Relaxed structures from a DFT study of these cases:
- an As dangling bond (backed by one As, one Ga and one In) with added F near the interface of Al2O3 on As-terminated In0.5Ga0.5As(001)
- an As dangling bond (backed by one As, one Ga and one In) near the interface of Al2O3 on As-terminated In0.5Ga0.5As(001)

They can include metastable forms and reference structures, such as a clean host or a free molecule. Learned potentials proposed many of the starting structures, and made any amorphous part.

A periodic cell (Al58As56FGa24H3In24O81), relaxed in HSE06:
247
Lattice="11.849 0 0 0 11.7451 0 -0.5169 -0.4714 31.2563" pbc="T T T"
As 0.923 0.737 0.232
As 7.942 2.077 0.237
As 4.149 4.72 0.212
As 8.112 7.74 0.278
As 10.653 4.84 0.405
H 5.247 5.755 0.402
As 0.661 6.504 0.492
As 3.458 9.344 0.651
As 9.589 9.691 0.653
In 11.806 2.762 1.562
In 5.791 8.729 1.554
Ga 2.656 11.477 1.602
Ga 8.517 0.01 1.742
In 5.716 2.95 1.673
Ga 2.621 5.725 1.895
Ga 9.004 5.937 1.866
In 11.691 8.613 1.878
As 4.113 1.314 3.014
As 10.084 1.394 3.105
As 7.38 4.414 3.111
As 4.186 7.2 3.179
As 7.245 10.181 3.209
As 1.41 4.127 3.296
As 1.39 10.139 3.297
As 10.141 7.292 3.513
Ga 8.689 2.836 4.575
In 5.655 11.672 4.642
Ga 2.846 2.733 4.672
In 5.714 5.726 4.684
Ga 2.804 8.648 4.671
In 11.588 11.628 4.659
In 11.718 5.654 4.776
Ga 8.649 8.759 4.763
As 1.415 1.303 6.126
As 7.317 1.371 6.083
As 4.125 10.162 6.144
As 4.172 4.214 6.16
As 10.024 4.238 6.16
As 1.446 7.197 6.17
As 7.279 7.234 6.161
As 10.042 10.193 6.196
Ga 8.671 -0.078 7.596
In 5.762 2.785 7.645
In 11.676 2.788 7.595
Ga 2.793 5.71 7.595
Ga 8.669 5.76 7.6
In 5.711 8.709 7.641
In 11.662 8.675 7.611
Ga 2.759 11.599 7.625
As 4.146 1.319 9.104
As 10.064 1.343 9.067
As 1.406 4.279 9.067
As 7.319 4.302 9.103
As 4.125 7.186 9.068
As 10.042 7.218 9.08
As 1.395 10.143 9.103
As 7.328 10.191 9.077
Ga 2.779 2.822 10.534
Ga 8.721 2.828 10.516
In 11.628 5.725 10.53
Ga 2.755 8.629 10.535
Ga 8.678 8.715 10.546
In 5.766 -0.116 10.592
In 11.657 -0.106 10.555
In 5.687 5.745 10.576
As 1.378 1.415 12.007
As 7.369 1.414 12.026
As 10.083 4.23 12.03
As 1.351 7.181 12.015
As 7.281 7.241 12.004
As 4.181 10.069 11.961
As 10.075 10.173 12.03
As 4.121 4.254 12.073
Ga 2.804 -0.143 13.282
Ga 8.643 5.713 13.375
Ga 8.778 -0.018 13.474
Ga 2.663 5.686 13.501
In -0.207 8.673 13.502
In 5.794 2.847 13.56
In -0.162 2.853 13.614
In 5.704 8.649 13.577
As 4.14 1.258 14.791
As 1.423 10.277 14.785
As 9.952 7.13 14.857
As 7.354 10.31 14.865
As 7.344 4.41 15.044
As 3.993 7.128 14.956
As 10.12 1.393 15.14
As 1.373 4.297 15.201
Ga 8.495 8.629 16.217
Ga 2.863 8.915 16.295
In 5.632 -0.149 16.401
Ga 2.809 2.535 16.435
In 0.075 0.024 16.547
Ga 8.707 2.954 16.524
In 5.499 5.641 16.528
In 11.481 5.829 16.567
As 10.709 9.52 17.35
As 6.48 7.928 17.542
As 0.629 8.109 17.492
H 8.462 0.334 17.785
As 7.345 1.362 17.816
As 4.618 3.44 17.791
As 2.227 0.57 17.855
As 4.655 9.64 17.854
F 2.902 6.366 18.227
As 10.028 4.476 18.291
Al 3.1 4.828 18.899
O 1.5 4.646 19.741
O 9.706 11.384 19.736
O -0.001 1.91 19.93
Al -0.039 3.703 19.876
O 6.92 5.944 19.851
Al 6.943 7.872 19.939
Al 8.671 5.728 19.996
O 4.65 0.437 20.248
Al 1.559 1.01 20.171
O 6.955 9.651 20.166
Al 7.438 1.773 20.276
O 8.822 7.517 20.385
Al 10.427 0.991 20.498
O 9.151 2.284 20.502
O 3.885 5.253 20.513
Al 8.369 10.669 20.522
Al 4.418 2.054 20.696
O 6.071 2.853 20.687
Al 5.672 10.882 20.668
Al 5.516 5.786 20.903
O 7.196 0.169 20.999
O 2.638 2.23 20.952
Al 2.188 5.776 21.109
O 5.505 7.555 21.13
O 1.001 -0.234 21.242
O 2.658 7.485 21.468
O 11.187 3.816 21.577
O 8.778 4.951 21.608
O 0.438 6.317 21.64
Al 9.829 8.234 21.713
O -0.323 8.811 21.891
O 9.129 9.862 21.901
Al 9.36 3.296 21.983
Al 4.154 8.328 22.031
O 4.729 10.07 22.012
O 10.462 0.728 22.296
O 6.269 5.139 22.418
Al 1.095 7.791 22.419
Al 0.6 10.331 22.395
O 4.444 2.69 22.51
Al 6.16 3.336 22.451
O 2.028 4.664 22.51
O 7.778 2.533 22.588
Al 2.664 3.029 22.631
Al 0.237 4.903 22.65
Al 7.936 5.863 22.941
O 9.233 7.16 23.008
O 1.904 9.366 23.059
Al 9.706 10.857 23.239
Al 11.37 1.809 23.379
O 1.179 2.401 23.365
Al 4.781 10.986 23.596
O 10.076 2.987 23.661
O 4.115 7.73 23.737
O 5.879 0.743 23.761
O 11.38 10.722 23.841
O 8.444 0.025 24.026
Al 7.454 1.5 24.008
O 3.521 0.514 24.117
O 1.253 7.25 24.121
O 6.157 3.138 24.317
O -0.39 5.127 24.323
O 7.076 7.003 24.294
Al 4.621 1.953 24.421
O 8.327 4.834 24.394
O 6.11 10.003 24.383
O 9.011 9.43 24.538
O 3.205 3.246 24.633
Al 2.574 8.546 24.576
Al 8.773 7.707 24.653
Al 5.374 7.156 24.813
Al 9.964 4.268 24.894
O 3.747 9.966 24.855
Al 7.685 10.454 24.973
O -0.089 1.397 25.072
Al 6.68 4.638 25.103
Al 1.519 2.388 25.218
O 5.094 5.446 25.262
Al 0.835 6.021 25.346
Al -0.151 -0.303 25.425
Al 3.005 -0.302 25.672
O 7.905 1.664 25.805
Al 3.585 4.57 25.799
O 1.341 10.727 25.946
O 2.497 5.885 25.968
O 9.576 6.971 25.968
Al 5.295 9.832 25.998
O 0.989 3.699 26.244
O 2.436 1.284 26.295
O 4.937 1.966 26.256
O 5.31 8.075 26.334
O 2.228 8.426 26.333
O 9.867 3.438 26.445
O 10.293 -0.003 26.501
Al 9.535 1.646 26.594
O 7.085 10.242 26.607
Al 6.555 2.332 26.743
O 6.817 4.096 26.75
O 0.309 6.671 26.925
O 4.396 11.098 26.883
Al 10.606 7.522 27.243
O 11.148 9.222 27.284
Al 1.136 9.54 27.353
Al 3.498 2.018 27.528
O 3.503 3.835 27.46
Al 2.158 6.972 27.482
Al 1.113 3.645 27.984
Al 10.614 10.792 28.006
Al 5.206 7.605 28.068
Al 9.692 3.694 28.291
O 3.834 6.517 28.277
Al 7.671 10.012 28.269
O 9.377 1.919 28.365
O 6.897 2.014 28.41
Al 6.756 4.829 28.351
O 6.586 6.563 28.441
O 8.373 8.46 28.405
O 0.454 11.106 28.389
O 1.845 2.114 28.621
Al 4.742 11.209 28.643
O 11.352 4.09 28.678
O 1.688 5.266 28.722
O 1.779 8.432 28.669
O 9.038 11.099 28.734
O 8.464 4.896 28.761
O 10.335 6.745 28.834
O 4.705 9.147 28.796
O 4.447 1.324 28.897
Al 3.615 4.872 28.975
O 6.535 11.172 29.018
Al 8.433 6.848 29.098
Al 7.996 0.801 29.194
O 5.424 4.08 29.219
O 2.972 11.026 29.195
Al 1.546 0.445 29.348
Al -0.087 5.719 29.335
Al 3.06 9.264 29.592
Al 5.67 2.337 29.68
H 9.478 9.429 30.478

A periodic cell (Al58As56FGa24H3In24O81, charge -1, net moment 1 μB), relaxed in HSE06:
247
Lattice="11.849 0 0 0 11.7451 0 -0.5169 -0.4714 31.2563" pbc="T T T"
As 0.928 0.742 0.232
As 7.946 2.079 0.239
As 4.152 4.723 0.233
As 8.107 7.735 0.274
As 10.634 4.815 0.396
H 5.252 5.75 0.454
As 0.634 6.486 0.478
As 3.458 9.344 0.649
As 9.581 9.686 0.654
In 11.795 2.751 1.571
In 5.784 8.719 1.561
Ga 2.646 11.469 1.609
Ga 8.511 0 1.744
In 5.713 2.93 1.677
Ga 2.599 5.719 1.895
Ga 8.995 5.921 1.861
In 11.679 8.593 1.875
As 4.106 1.298 3.023
As 10.075 1.377 3.115
As 7.37 4.399 3.117
As 4.17 7.187 3.183
As 7.238 10.17 3.215
As 1.398 4.117 3.303
As 1.376 10.12 3.298
As 10.129 7.273 3.514
Ga 8.676 2.816 4.586
Ga 2.832 2.715 4.679
In 5.696 5.705 4.689
Ga 2.787 8.628 4.68
In 11.573 11.602 4.668
In 5.643 11.651 4.654
In 11.702 5.637 4.787
Ga 8.636 8.736 4.77
As 1.403 1.275 6.131
As 7.306 1.347 6.095
As 4.16 4.188 6.169
As 10.013 4.213 6.168
As 1.434 7.173 6.182
As 7.265 7.209 6.166
As 4.113 10.135 6.151
As 10.029 10.164 6.207
Ga 8.656 -0.11 7.613
In 11.66 2.755 7.606
Ga 2.779 5.679 7.611
Ga 8.655 5.731 7.612
In 11.645 8.644 7.632
Ga 2.742 11.565 7.637
In 5.745 2.753 7.661
In 5.694 8.676 7.654
As 4.13 1.277 9.112
As 10.053 1.306 9.079
As 1.391 4.241 9.076
As 7.307 4.272 9.111
As 4.116 7.148 9.083
As 10.027 7.182 9.097
As 1.383 10.108 9.119
As 7.312 10.153 9.089
Ga 2.757 2.772 10.547
Ga 8.704 2.789 10.528
In 11.642 -0.146 10.581
In 5.682 5.71 10.602
In 11.616 5.686 10.551
Ga 2.736 8.58 10.559
Ga 8.661 8.677 10.572
In 5.74 11.58 10.612
As 1.364 1.371 12.031
As 7.348 1.371 12.027
As 10.067 4.184 12.041
As 1.343 7.126 12.037
As 7.267 7.205 12.038
As 4.16 10.016 11.984
As 10.056 10.132 12.045
As 4.114 4.197 12.069
Ga 2.776 11.541 13.317
Ga 8.637 5.667 13.402
Ga 8.747 -0.058 13.491
Ga 2.669 5.614 13.518
In 11.62 8.623 13.523
In -0.187 2.806 13.641
In 5.763 2.781 13.574
In 5.674 8.601 13.627
As 4.138 1.178 14.819
As 1.413 10.186 14.801
As 9.954 7.079 14.876
As 7.335 10.27 14.881
As 3.964 7.064 14.98
As 10.086 1.346 15.147
As 7.341 4.322 15.053
As 1.353 4.249 15.212
Ga 8.569 8.635 16.217
Ga 2.706 2.41 16.405
Ga 2.681 8.744 16.386
In 5.637 -0.207 16.477
In -0.038 -0.147 16.518
In 5.571 5.642 16.514
Ga 8.703 2.9 16.585
In -0.265 5.932 16.602
As 6.506 7.915 17.524
As 10.657 9.43 17.476
As 2.141 0.45 17.8
As 4.518 3.353 17.761
As 4.603 9.544 17.836
H 8.435 0.325 17.882
As 7.324 1.358 17.919
As 0.713 8.006 17.875
F 2.999 6.315 18.094
As 10.041 4.508 18.26
Al 3.087 4.829 18.874
O 1.494 4.681 19.709
O 9.704 11.422 19.746
O 6.926 5.955 19.849
O 0.036 1.928 19.936
Al -0.047 3.726 19.852
Al 6.954 7.888 19.92
O 4.719 0.39 19.979
Al 4.448 2.068 19.982
Al 8.681 5.744 19.977
Al 1.577 0.975 20.113
O 6.969 9.666 20.138
O 8.826 7.53 20.38
Al 10.44 1.023 20.481
Al 7.433 1.811 20.482
O 9.176 2.312 20.494
O 3.888 5.302 20.455
Al 8.371 10.691 20.52
Al 5.674 10.885 20.624
O 5.96 2.844 20.663
O 2.772 2.205 20.753
Al 5.517 5.816 20.895
O 7.18 0.154 21.056
Al 2.192 5.822 21.076
O 5.52 7.583 21.133
O 1.07 -0.225 21.26
O 2.671 7.511 21.489
O 11.205 3.821 21.578
O 8.788 4.975 21.598
O 0.454 6.333 21.647
Al 9.843 8.256 21.698
O -0.31 8.821 21.918
O 9.149 9.886 21.891
Al 9.369 3.328 21.961
Al 4.168 8.361 22.034
O 4.709 10.124 21.99
O 10.504 0.75 22.273
O 7.704 2.514 22.447
Al 2.689 2.993 22.385
Al 6.04 3.34 22.426
O 2.06 4.641 22.419
O 6.264 5.146 22.403
Al 0.617 10.343 22.403
Al 1.102 7.789 22.461
Al 0.284 4.905 22.635
O 4.388 2.793 22.709
Al 7.939 5.887 22.923
O 9.24 7.188 22.996
O 1.89 9.359 23.105
Al 9.718 10.902 23.222
Al 11.425 1.857 23.322
O 1.258 2.42 23.283
O 10.045 2.968 23.632
Al 4.766 11.037 23.589
O 4.14 7.757 23.744
O 5.855 0.778 23.78
O 11.39 10.766 23.839
O 8.436 0.077 23.981
Al 7.424 1.554 23.982
O 3.498 0.545 24.138
O 1.295 7.189 24.15
O 6.257 3.141 24.325
O -0.364 5.097 24.303
O 7.092 7.03 24.28
Al 4.574 2.024 24.416
O 8.359 4.863 24.375
O 6.101 10.029 24.357
O 9.006 9.48 24.521
Al 8.784 7.753 24.632
Al 2.588 8.541 24.596
O 3.205 3.303 24.81
Al 5.4 7.183 24.817
Al 9.981 4.261 24.86
O 3.745 9.992 24.86
Al 7.673 10.508 24.932
O -0.02 1.473 25.021
Al 6.724 4.657 25.1
Al 1.588 2.472 25.194
O 5.145 5.474 25.285
Al -0.11 -0.22 25.396
Al 0.885 5.918 25.393
Al 3.003 -0.265 25.681
O 7.914 1.666 25.804
Al 3.645 4.621 25.873
O 2.56 5.939 26.027
O 9.579 7.029 25.958
Al 5.294 9.868 25.978
O 1.342 10.766 25.954
O 0.989 3.81 26.223
O 2.421 1.317 26.325
O 4.943 2.002 26.269
O 5.322 8.11 26.338
O 2.229 8.467 26.349
O 9.878 3.459 26.427
O 10.34 0.065 26.481
Al 9.529 1.678 26.592
O 7.086 10.291 26.577
Al 6.567 2.353 26.727
O 6.847 4.116 26.753
O 0.326 6.666 26.94
O 4.399 11.127 26.885
Al 10.635 7.548 27.216
O 11.156 9.251 27.279
Al 1.139 9.582 27.354
Al 3.511 2.056 27.526
O 3.507 3.874 27.529
Al 2.176 7.018 27.499
Al 1.138 3.699 27.978
Al 10.626 10.832 27.976
Al 5.226 7.644 28.076
Al 7.668 10.059 28.238
Al 9.707 3.73 28.277
O 3.852 6.565 28.322
O 6.902 2.049 28.406
O 9.383 1.959 28.363
Al 6.775 4.851 28.352
O 6.599 6.585 28.43
O 8.336 8.504 28.419
O 0.457 11.137 28.394
O 1.83 2.158 28.63
Al 4.746 11.243 28.64
O 11.364 4.14 28.657
O 1.701 5.313 28.746
O 1.778 8.471 28.68
O 9.044 11.14 28.693
O 8.484 4.933 28.751
O 10.335 6.798 28.819
O 4.714 9.186 28.805
O 4.448 1.358 28.906
Al 3.626 4.92 29.021
O 6.542 11.213 29.005
Al 8.435 6.885 29.078
Al 8.001 0.835 29.181
O 5.452 4.119 29.248
O 2.976 11.06 29.203
Al 1.548 0.484 29.343
Al -0.075 5.773 29.298
Al 3.067 9.299 29.596
Al 5.679 2.368 29.676
H 9.461 9.436 30.477

A periodic cell (Al58As56FGa24H3In24O81, charge -2), relaxed in HSE06:
247
Lattice="11.849 0 0 0 11.7451 0 -0.5169 -0.4714 31.2563" pbc="T T T"
As 0.932 0.741 0.227
As 7.951 2.083 0.231
As 4.153 4.72 0.227
As 8.108 7.731 0.269
As 10.628 4.801 0.389
H 5.252 5.744 0.459
As 0.627 6.476 0.471
As 3.457 9.338 0.641
As 9.583 9.681 0.652
In 11.79 2.742 1.574
In 5.781 8.711 1.563
Ga 2.643 11.459 1.609
Ga 8.512 -0.004 1.739
In 5.714 2.92 1.673
Ga 2.595 5.71 1.888
Ga 8.993 5.909 1.856
In 11.676 8.579 1.877
As 4.106 1.286 3.018
As 10.074 1.364 3.116
As 7.368 4.388 3.115
As 4.168 7.174 3.18
As 7.24 10.162 3.211
As 1.399 4.107 3.299
As 1.373 10.107 3.297
As 10.126 7.258 3.512
Ga 8.673 2.803 4.59
Ga 2.831 2.7 4.679
In 5.693 5.691 4.692
Ga 2.786 8.614 4.682
In 5.641 11.638 4.656
In 11.569 11.585 4.675
In 11.701 5.622 4.792
Ga 8.634 8.721 4.773
As 1.403 1.259 6.128
As 7.305 1.331 6.094
As 4.113 10.117 6.15
As 4.161 4.169 6.169
As 10.014 4.196 6.168
As 1.435 7.157 6.183
As 7.265 7.193 6.166
As 10.028 10.143 6.211
In 11.658 2.734 7.614
Ga 2.778 5.659 7.618
Ga 8.656 5.714 7.619
In 11.645 8.621 7.646
Ga 2.74 11.544 7.641
Ga 8.651 11.614 7.621
In 5.744 2.733 7.671
In 5.694 8.658 7.662
As 4.129 1.25 9.112
As 10.052 1.281 9.079
As 1.391 4.219 9.078
As 7.308 4.252 9.111
As 4.119 7.126 9.084
As 10.028 7.156 9.104
As 1.385 10.086 9.122
As 7.308 10.134 9.096
Ga 8.703 2.765 10.536
Ga 2.755 2.743 10.556
In 5.685 5.689 10.614
In 11.615 5.654 10.571
Ga 2.741 8.556 10.571
Ga 8.664 8.658 10.587
In 5.728 11.551 10.634
In 11.635 11.569 10.592
As 1.362 1.338 12.032
As 7.342 1.349 12.027
As 1.35 7.1 12.035
As 7.274 7.18 12.042
As 4.156 9.985 12.006
As 10.071 4.141 12.051
As 4.117 4.167 12.066
As 10.053 10.11 12.055
Ga 2.757 11.504 13.346
Ga 8.653 5.643 13.414
Ga 8.734 -0.073 13.513
Ga 2.676 5.582 13.525
In -0.221 8.594 13.535
In 5.761 2.755 13.59
In -0.191 2.749 13.666
In 5.693 8.575 13.654
As 4.127 1.152 14.824
As 1.398 10.151 14.832
As 9.958 7.064 14.869
As 7.358 10.227 14.899
As 3.971 7.035 14.978
As 7.342 4.302 15.054
As 10.104 1.277 15.175
As 1.35 4.219 15.2
Ga 8.755 8.719 16.274
Ga 2.673 2.371 16.411
Ga 2.634 8.666 16.404
In 5.593 5.65 16.535
In 5.617 11.484 16.467
Ga 8.722 2.875 16.569
In -0.226 5.959 16.58
In -0.154 11.373 16.621
As 6.555 7.924 17.494
As 4.505 3.328 17.748
H 8.412 0.296 17.848
As 2.074 0.423 17.781
As 4.6 9.495 17.833
As 7.31 1.337 17.879
As 0.747 7.945 17.939
As 10.551 9.374 17.891
F 3.075 6.294 18.084
As 10.043 4.526 18.239
Al 3.098 4.814 18.875
O 1.498 4.693 19.706
O 9.645 -0.211 19.75
Al -0.056 3.757 19.845
O 6.912 5.937 19.839
O 0.033 1.962 19.941
Al 6.949 7.888 19.893
O 4.708 0.385 19.971
Al 4.447 2.063 19.952
Al 8.669 5.739 19.965
Al 1.567 0.984 20.091
O 6.966 9.667 20.136
Al 7.428 1.796 20.407
O 8.793 7.516 20.399
Al 10.421 1.094 20.482
O 9.148 2.367 20.494
O 3.886 5.299 20.462
Al 8.365 10.702 20.495
Al 5.668 10.883 20.605
O 2.773 2.211 20.736
O 5.965 2.831 20.657
Al 5.515 5.818 20.892
O 7.166 0.162 21.048
Al 2.188 5.837 21.061
O 5.521 7.584 21.131
O 1.068 -0.198 21.263
O 2.672 7.521 21.492
O 11.203 3.829 21.587
O 8.786 4.993 21.6
O 0.451 6.347 21.646
Al 9.842 8.274 21.67
O -0.308 8.835 21.915
O 9.161 9.912 21.87
Al 9.344 3.347 21.975
Al 4.173 8.368 22.022
O 4.707 10.131 21.986
O 10.496 0.797 22.272
Al 2.691 3.008 22.353
Al 6.046 3.339 22.413
O 2.058 4.657 22.412
O 6.263 5.152 22.406
Al 0.618 10.357 22.389
O 7.709 2.54 22.482
Al 1.101 7.803 22.453
Al 0.284 4.921 22.631
O 4.386 2.811 22.708
Al 7.94 5.913 22.909
O 9.252 7.208 22.989
O 1.888 9.377 23.102
Al 9.723 10.949 23.185
Al 11.432 1.899 23.309
O 1.273 2.439 23.282
O 10.048 2.997 23.643
Al 4.767 11.053 23.577
O 4.141 7.776 23.74
O 5.854 0.791 23.785
O 11.387 10.792 23.819
O 8.437 0.091 23.976
Al 7.424 1.566 23.982
O 3.498 0.563 24.135
O 1.299 7.207 24.148
O 6.241 3.152 24.339
O -0.359 5.118 24.305
O 7.095 7.056 24.269
O 6.101 10.041 24.349
Al 4.574 2.044 24.412
O 8.355 4.89 24.372
O 9.011 9.492 24.519
Al 8.795 7.769 24.619
Al 2.591 8.56 24.584
O 3.215 3.32 24.825
Al 5.406 7.208 24.808
Al 9.978 4.292 24.859
O 3.746 10.011 24.855
Al 7.678 10.515 24.916
O -0.017 1.498 25.011
Al 6.719 4.675 25.085
Al 1.596 2.49 25.187
O 5.147 5.501 25.286
Al -0.11 -0.197 25.373
Al 0.889 5.938 25.388
Al 3.003 -0.248 25.673
O 7.921 1.684 25.801
Al 3.652 4.643 25.874
O 1.338 10.784 25.942
O 2.561 5.956 26.029
O 9.584 7.041 25.952
Al 5.296 9.888 25.968
O 0.993 3.823 26.223
O 2.42 1.331 26.326
O 4.945 2.007 26.274
O 5.324 8.131 26.334
O 2.231 8.485 26.342
O 9.879 3.486 26.426
O 10.349 0.088 26.472
Al 9.538 1.701 26.579
O 7.088 10.311 26.566
Al 6.569 2.375 26.713
O 6.846 4.138 26.745
O 0.33 6.682 26.942
O 4.396 11.138 26.884
Al 10.637 7.565 27.21
O 11.158 9.268 27.275
Al 1.141 9.6 27.343
Al 3.518 2.071 27.518
O 3.514 3.891 27.53
Al 2.181 7.04 27.492
Al 1.143 3.712 27.975
Al 10.632 10.853 27.963
Al 5.229 7.663 28.069
Al 7.671 10.077 28.224
Al 9.71 3.747 28.271
Al 6.777 4.867 28.342
O 3.855 6.583 28.321
O 9.389 1.975 28.354
O 6.906 2.07 28.396
O 6.601 6.601 28.423
O 8.334 8.521 28.416
O 0.463 11.153 28.388
O 1.833 2.173 28.632
Al 4.749 11.259 28.635
O 11.367 4.157 28.652
O 8.487 4.95 28.745
O 1.706 5.327 28.746
O 1.781 8.491 28.672
O 9.049 11.156 28.682
O 10.337 6.815 28.814
O 4.719 9.201 28.805
O 4.451 1.373 28.904
Al 3.629 4.937 29.019
O 6.546 11.231 28.993
Al 8.435 6.901 29.071
Al 8.006 0.853 29.166
O 5.458 4.137 29.247
O 2.983 11.076 29.207
Al 1.553 0.497 29.34
Al -0.069 5.791 29.285
Al 3.071 9.314 29.592
Al 5.685 2.385 29.668
H 9.466 9.432 30.476

A periodic cell (Al58As56Ga24H4In24O81), relaxed in r2SCAN:
247
Lattice="11.849 0 0 0 11.7451 0 -0.5169 -0.4714 31.2563" pbc="T T T"
As 0.917 0.716 0.235
As 7.939 2.074 0.243
As 4.125 4.704 0.222
As 8.102 7.726 0.265
As 10.617 4.803 0.419
H 5.236 5.719 0.442
As 0.635 6.474 0.522
As 3.458 9.33 0.635
As 9.587 9.685 0.648
In 11.785 2.729 1.579
In 5.777 8.702 1.567
Ga 2.633 11.438 1.615
In 5.709 2.91 1.689
Ga 8.51 -0.014 1.75
Ga 2.601 5.691 1.917
Ga 8.983 5.911 1.873
In 11.668 8.584 1.905
As 4.094 1.271 3.019
As 10.069 1.356 3.123
As 7.367 4.385 3.125
As 4.17 7.164 3.192
As 7.245 10.148 3.218
As 1.405 4.083 3.31
As 1.381 10.1 3.316
As 10.114 7.254 3.529
Ga 8.672 2.796 4.587
Ga 2.836 2.684 4.683
In 5.695 5.683 4.702
Ga 2.793 8.603 4.687
In 5.643 11.631 4.65
In 11.571 11.582 4.678
In 11.703 5.61 4.786
Ga 8.634 8.717 4.782
As 1.414 1.247 6.133
As 7.314 1.32 6.092
As 4.119 10.108 6.15
As 4.16 4.156 6.173
As 10.012 4.186 6.167
As 1.445 7.141 6.178
As 7.273 7.185 6.172
As 10.03 10.137 6.215
In 11.664 2.727 7.599
Ga 2.784 5.649 7.607
Ga 8.661 5.704 7.608
In 11.656 8.609 7.628
Ga 2.75 11.533 7.63
Ga 8.66 11.61 7.611
In 5.753 2.723 7.659
In 5.704 8.654 7.655
As 4.136 1.24 9.105
As 10.058 1.276 9.073
As 1.404 4.207 9.069
As 7.322 4.24 9.105
As 4.125 7.117 9.074
As 10.035 7.146 9.092
As 1.405 10.069 9.111
As 7.326 10.127 9.091
Ga 2.767 2.734 10.528
Ga 8.715 2.76 10.517
In 11.62 5.638 10.542
Ga 2.763 8.551 10.548
In 5.695 5.68 10.587
Ga 8.681 8.648 10.557
In 5.745 11.548 10.612
In 11.651 11.555 10.556
As 1.384 1.318 12.004
As 7.364 1.343 12.015
As 10.076 4.136 12.043
As 4.121 4.16 12.047
As 1.369 7.086 12.004
As 7.3 7.165 12.019
As 4.176 9.977 11.998
As 10.067 10.101 12.036
Ga 2.793 11.516 13.309
Ga 8.665 5.639 13.393
Ga 8.753 -0.084 13.475
Ga 2.672 5.571 13.476
In -0.198 8.577 13.478
In -0.183 2.716 13.613
In 5.779 2.759 13.553
In 5.744 8.577 13.615
As 4.16 1.15 14.807
As 1.41 10.164 14.786
As 4.007 7.003 14.928
As 9.975 7.064 14.854
As 7.418 10.217 14.895
As 7.355 4.303 15.04
As 1.384 4.161 15.15
As 10.104 1.267 15.156
Ga 2.857 8.786 16.223
Ga 8.792 8.706 16.286
In 5.683 -0.244 16.431
Ga 2.719 2.361 16.389
Ga 8.69 2.833 16.527
In 5.635 5.673 16.519
In 11.526 5.724 16.48
In -0.128 11.407 16.584
As 0.76 7.912 17.485
As 6.598 7.932 17.491
As 4.46 3.5 17.711
As 2.077 0.434 17.762
As 4.638 9.511 17.809
H 8.406 0.288 17.896
As 7.322 1.346 17.921
As 10.627 9.376 17.913
As 9.977 4.5 18.259
H 1.082 7.622 18.938
Al 2.987 4.028 19.452
O 9.7 -0.24 19.761
Al 4.631 1.992 19.792
O 1.394 4.713 19.787
O 6.871 5.944 19.833
O 4.718 0.316 19.947
Al -0.166 3.784 19.887
Al 6.929 7.893 19.895
Al 1.635 1.083 20.045
O 0.065 2.011 19.968
Al 8.628 5.747 19.962
O 6.976 9.673 20.131
O 2.908 2.437 20.348
O 8.78 7.52 20.39
Al 10.484 1.07 20.503
Al 7.506 1.816 20.503
O 9.224 2.362 20.525
O 3.813 5.259 20.517
Al 8.392 10.698 20.505
O 6.003 2.812 20.643
Al 5.714 10.884 20.655
Al 5.464 5.821 20.882
Al 2.133 5.915 21.043
O 7.205 0.164 21.071
O 5.464 7.593 21.092
O 1.175 -0.07 21.271
O 2.633 7.593 21.406
O 11.161 3.908 21.624
O 8.741 4.998 21.593
O 0.385 6.445 21.611
Al 9.862 8.274 21.653
O -0.294 8.945 21.829
O 9.142 9.89 21.882
Al 9.354 3.378 22.003
Al 4.14 8.402 22.005
O 4.727 10.139 21.996
O 10.548 0.774 22.286
Al 6.03 3.343 22.398
O 6.222 5.155 22.388
Al 1.083 7.914 22.394
Al 0.655 10.463 22.363
O 7.714 2.532 22.451
O 2.013 4.853 22.515
Al 0.207 5.042 22.645
O 4.356 2.813 22.684
Al 7.913 5.935 22.908
Al 2.738 3.342 22.954
O 9.284 7.202 22.983
O 1.936 9.455 23.038
Al 9.729 10.885 23.223
Al 11.414 1.91 23.344
O 1.223 2.541 23.35
Al 4.777 11.047 23.587
O 5.876 0.789 23.731
O 10.034 3.015 23.678
O 4.102 7.775 23.707
O 11.405 10.746 23.823
O 8.462 0.092 23.979
Al 7.447 1.562 23.977
O 1.226 7.349 24.096
O 3.516 0.569 24.151
O 7.08 7.097 24.209
O 6.231 3.148 24.299
O -0.4 5.193 24.33
Al 4.63 1.997 24.408
O 8.318 4.899 24.37
O 6.121 10.06 24.361
O 9.035 9.497 24.519
Al 8.797 7.77 24.612
Al 2.577 8.622 24.571
O 3.149 3.366 24.759
Al 5.387 7.215 24.771
Al 9.949 4.329 24.906
O 3.761 10.014 24.854
Al 7.7 10.524 24.945
O -0.04 1.426 25.012
Al 6.689 4.652 25.096
Al 1.493 2.429 25.285
O 5.113 5.499 25.255
Al 0.801 6.144 25.335
Al -0.139 -0.265 25.395
Al 3.014 -0.255 25.691
O 7.895 1.678 25.802
Al 3.608 4.675 25.884
O 9.563 7.02 25.95
O 1.35 10.763 25.934
O 2.451 5.93 25.968
Al 5.317 9.882 25.984
O 4.928 2.031 26.249
O 2.431 1.321 26.339
O 0.911 3.694 26.317
O 5.322 8.118 26.306
O 2.238 8.466 26.331
O 10.315 0.064 26.483
O 9.841 3.488 26.451
Al 9.518 1.69 26.596
O 7.109 10.288 26.586
O 6.814 4.124 26.749
Al 6.553 2.355 26.75
O 0.279 6.754 26.917
O 4.418 11.143 26.884
Al 10.563 7.59 27.255
O 11.141 9.282 27.275
Al 1.135 9.584 27.347
O 3.505 3.891 27.504
Al 2.129 7.011 27.497
Al 3.497 2.071 27.556
Al 1.083 3.679 28.04
Al 5.202 7.644 28.043
Al 10.629 10.858 27.997
Al 7.694 10.039 28.247
Al 9.683 3.727 28.308
Al 6.753 4.87 28.348
O 3.831 6.548 28.255
O 9.377 1.95 28.371
O 6.897 2.046 28.42
O 6.585 6.607 28.418
O 8.408 8.482 28.362
O 0.472 11.161 28.378
Al 4.753 11.242 28.648
O 1.853 2.164 28.672
O 11.331 4.131 28.728
O 1.665 5.334 28.731
O 1.766 8.475 28.672
O 9.049 11.133 28.724
O 8.459 4.936 28.762
O 10.331 6.787 28.848
O 4.702 9.18 28.781
O 4.46 1.362 28.904
Al 3.613 4.925 29.017
O 6.548 11.19 29.007
Al 8.43 6.879 29.1
Al 7.995 0.824 29.201
O 5.433 4.127 29.238
O 2.982 11.062 29.203
Al 1.555 0.48 29.369
Al -0.102 5.765 29.37
Al 3.062 9.297 29.592
Al 5.676 2.38 29.703
H 9.503 9.414 30.477
